Relaxed surfaces of TiVO4 (C2/m)

Miller indices refer to the conventional cell with roughly a = 12.2 Å, b = 3.7 Å, c = 6.4 Å, beta = 107.0°. A slab's termination, or an adsorbate's site, needn't be the most stable one. Unless it was free, the lattice is the bulk crystal's, which may come from another functional.

A (001) slab with O2H added as an adsorbate (HO34Ti8V8, net moment 7 μB), relaxed in r2SCAN+U with the first 14 atoms held:
51
Lattice="1.8704 6.1013 0 -7.4815 0 0 0 0 25.467" pbc="T T F"
O -3.748 0.99 6.133
O -0.007 0.99 6.133
O -3.747 4.797 6.218
O -0.006 4.797 6.217
O -5.618 3.219 6.375
O -1.877 3.219 6.375
Ti -3.746 2.7 6.609
Ti -0.006 2.7 6.608
V -5.619 5.221 6.651
V -1.878 5.221 6.651
O -5.618 5.376 8.324
O -1.876 5.376 8.324
O -3.747 2.58 8.497
O -0.006 2.58 8.497
V -3.761 2.849 10.163
V 0.009 2.842 10.166
O -3.743 4.788 10.199
O -0.011 4.788 10.2
Ti -5.619 5.23 10.245
Ti -1.877 5.251 10.241
O -5.618 3.198 10.527
O -1.877 3.183 10.615
O 0.007 0.943 10.691
O -3.76 0.953 10.681
O -5.616 5.146 12.293
O -1.878 5.168 12.268
O -3.762 2.936 12.385
O 0.008 2.937 12.386
Ti 0.007 0.85 12.665
Ti -3.759 0.863 12.66
O -5.615 1.321 12.822
O -1.878 1.331 12.768
V -1.876 3.268 12.794
V -5.619 3.294 12.991
O -1.891 3.559 14.468
O -3.721 0.659 14.627
O -0.023 0.701 14.616
O -5.612 3.495 14.615
V -0.036 0.824 16.264
V -3.728 0.851 16.258
Ti -1.857 3.413 16.333
O -0.034 2.883 16.537
O -3.683 2.775 16.59
O -1.786 1.204 16.653
O -5.657 1.289 16.667
Ti -5.617 3.273 16.82
O -5.541 5.317 16.795
O -1.904 5.103 16.857
O -6.214 3.373 18.587
O -4.839 3.742 18.829
H -4.886 4.715 18.832
